Relaxed point defects in ZnIn4P4S (R3m)

Each is one defect in a periodic cell, named by the atoms that it adds and removes. Nearby atoms may have rearranged, and its site needn't be the most stable one. Unless it was free, the lattice is the bulk crystal's, which may come from another functional.

One interstitial Ga atom (GaIn28P28S7Zn7, charge +3), loosely relaxed in r2SCAN:
71
Lattice="-8.2565 -7.1504 0 2.0641 -10.7255 0 0 -2.3835 16.7346" pbc="T T T"
Ga -6.191 -5.966 1.587
P -6.116 -17.823 2.29
P -4.148 -14.404 2.282
P -6.184 -10.807 2.274
P -2.059 -10.729 2.271
P -4.191 -7.099 2.298
P -0.084 -7.118 2.276
P -2.004 -3.527 2.277
In -2.016 -8.408 3.249
In -0.001 -4.772 3.226
In -6.361 -15.405 3.316
In -4.1 -11.851 3.251
In -0.06 -11.941 3.257
In -6.177 -8.528 3.316
In -3.968 -4.682 3.318
P -6.208 -15.488 5.814
P -4.128 -11.941 5.77
P 0.019 -11.894 5.774
P -6.198 -8.352 5.813
P -2.097 -8.337 5.77
P -4.125 -4.755 5.815
P -0.005 -4.762 5.76
In -4.129 -16.689 6.638
In -6.207 -13.101 6.655
In -2.042 -13.096 6.655
In -4.127 -9.562 6.659
In -0.024 -9.523 6.659
In -2.048 -5.96 6.65
In -0.003 -2.403 6.664
P -4.13 -16.683 9.186
P -6.195 -13.108 9.197
P -2.059 -13.105 9.196
P -4.129 -9.543 9.203
P -0.012 -9.527 9.2
P -2.059 -5.958 9.193
P -0.002 -2.383 9.207
In -6.195 -17.873 10.027
In -4.122 -14.304 10.026
In -6.191 -10.738 10.044
In -2.06 -10.734 10.048
In -4.12 -7.155 10.02
In 0.005 -7.152 10.05
In -2.06 -3.583 10.041
P -6.203 -17.861 12.609
P -4.132 -14.291 12.599
P -0.005 -14.302 12.61
P -6.196 -10.742 12.621
P -2.057 -10.724 12.614
P -4.115 -7.141 12.603
P -0.003 -7.145 12.617
In -6.186 -8.346 13.296
In -6.185 -15.482 13.416
In -2.072 -15.487 13.413
In -4.11 -11.918 13.418
In 0.006 -11.931 13.417
In -2.055 -8.353 13.418
In -0.012 -4.772 13.426
S -6.211 -15.453 15.955
S -2.06 -15.471 15.957
S -4.118 -11.934 15.962
S -0.034 -11.909 15.96
S -6.203 -8.327 15.98
S -2.036 -8.333 15.958
S -0.021 -4.78 15.965
Zn -4.144 -16.458 16.657
Zn 1.867 -13.213 16.659
Zn -6.195 -13.076 16.69
Zn -2.067 -13.112 16.675
Zn -3.917 -9.641 16.667
Zn 0.03 -9.539 16.691
Zn -2.09 -5.973 16.691

One interstitial Ga atom (GaIn28P28S7Zn7, charge +1), loosely relaxed in r2SCAN:
71
Lattice="-8.2565 -7.1504 0 2.0641 -10.7255 0 0 -2.3835 16.7346" pbc="T T T"
Zn -4.436 -14.191 0.026
Zn -6.283 -10.733 0.031
Zn -2.035 -10.726 0.007
Zn 1.978 -10.664 0.013
Zn 0.07 -7.282 0.007
Zn -3.502 -7.737 0.134
Zn -2.064 -3.036 0.127
Ga -4.198 -5.048 0.344
P -6.187 -17.878 2.326
P -4.111 -14.3 2.33
P -6.17 -10.734 2.325
P -2.045 -10.712 2.326
P -4.078 -7.17 2.316
P 0.043 -7.174 2.325
P -2.041 -3.548 2.365
In -6.167 -15.517 3.225
In -4.093 -11.911 3.196
In 0.019 -11.882 3.245
In -6.185 -8.357 3.158
In 0.041 -4.795 3.173
In -1.992 -8.359 3.252
In -4.089 -4.75 3.296
P -6.185 -8.348 5.724
P 0 -4.782 5.742
P -6.174 -15.5 5.779
P -4.128 -11.92 5.758
P 0.002 -11.916 5.788
P -2.058 -8.35 5.789
P -4.122 -4.788 5.809
In -4.129 -16.723 6.64
In -6.186 -13.116 6.619
In -2.063 -13.111 6.618
In -4.133 -9.542 6.617
In 0.018 -9.536 6.626
In -2.035 -5.98 6.646
In 0.018 -2.403 6.593
P -4.128 -16.713 9.196
P -6.201 -13.109 9.187
P -2.075 -13.134 9.17
P -4.14 -9.54 9.183
P -0.01 -9.533 9.179
P -2.072 -5.975 9.204
P 0.002 -2.397 9.159
In -6.209 -17.896 10.008
In -4.138 -14.328 10.016
In -2.068 -10.753 9.989
In -6.195 -10.734 10.049
In 0.002 -7.161 10.043
In -2.058 -3.586 10.009
In -4.126 -7.176 10.074
P -6.231 -17.879 12.568
P -4.142 -14.328 12.588
P -2.075 -10.775 12.551
P -6.207 -10.719 12.628
P -0.026 -7.159 12.616
P -2.063 -3.579 12.579
P -4.131 -7.173 12.661
In -6.21 -15.513 13.406
In -2.05 -15.49 13.412
In -4.133 -11.945 13.388
In -0.008 -11.938 13.428
In -2.059 -8.428 13.416
In -6.242 -8.326 13.444
In -0.014 -4.779 13.428
S -6.301 -15.427 15.943
S -2.072 -15.363 15.942
S -4.14 -12.109 15.926
S -1.917 -8.673 15.909
S -6.521 -8.153 15.918
S -0.037 -11.976 15.951
S 0 -4.687 15.963

One interstitial Ga atom (GaIn28P28S7Zn7, charge +2, atomic moments summing to 0.6 μB), relaxed in r2SCAN:
71
Lattice="-8.2565 -7.1504 0 2.0641 -10.7255 0 0 -2.3835 16.7346" pbc="T T T"
Ga -6.197 -5.957 1.568
P -6.158 -17.838 2.319
P -4.128 -14.353 2.301
P -6.194 -10.78 2.286
P -2.08 -10.737 2.297
P -4.164 -7.118 2.322
P -0.057 -7.124 2.292
P -2.011 -3.532 2.287
In -4.121 -11.886 3.235
In -0.052 -11.918 3.234
In -2.03 -8.388 3.227
In -0.001 -4.767 3.21
In -6.324 -15.408 3.3
In -6.189 -8.493 3.297
In -3.985 -4.688 3.297
P -6.207 -15.488 5.81
P -4.131 -11.931 5.771
P 0.003 -11.907 5.771
P -6.195 -8.354 5.809
P -2.08 -8.345 5.765
P -4.117 -4.758 5.81
P -0.002 -4.765 5.754
In -4.125 -16.688 6.627
In -6.201 -13.102 6.649
In -2.043 -5.97 6.64
In -0.009 -2.4 6.646
In -2.053 -13.1 6.652
In -4.119 -9.557 6.653
In -0.019 -9.536 6.651
P -4.129 -16.684 9.182
P -6.196 -13.111 9.195
P -2.063 -13.106 9.2
P -4.131 -9.54 9.202
P -0.013 -9.53 9.197
P -2.055 -5.955 9.188
P -0.004 -2.383 9.196
In -6.197 -17.874 10.024
In -4.124 -14.307 10.032
In -6.194 -10.738 10.039
In -4.117 -7.15 10.021
In -2.059 -3.581 10.043
In -2.062 -10.733 10.052
In 0.004 -7.156 10.05
P -6.203 -17.864 12.595
P -4.129 -14.295 12.604
P -0.001 -14.299 12.612
P -6.193 -10.737 12.604
P -2.06 -10.725 12.618
P -4.112 -7.141 12.592
P -0.002 -7.148 12.617
In -6.185 -8.341 13.326
In -6.185 -15.49 13.423
In -2.065 -15.492 13.419
In -4.118 -11.918 13.423
In 0.009 -11.926 13.427
In -2.058 -8.351 13.427
In -0.001 -4.77 13.426
S -6.208 -8.324 15.912
S -6.208 -15.453 15.958
S -2.054 -15.472 15.956
S -4.119 -11.935 15.962
S -0.036 -11.915 15.965
S -2.039 -8.342 15.964
S -0.022 -4.779 15.96
Zn -4.137 -16.477 16.672
Zn 1.885 -13.205 16.684
Zn -6.2 -13.074 16.704
Zn -2.072 -13.116 16.707
Zn -3.94 -9.639 16.694
Zn 0.03 -9.54 16.709
Zn -2.082 -5.976 16.704
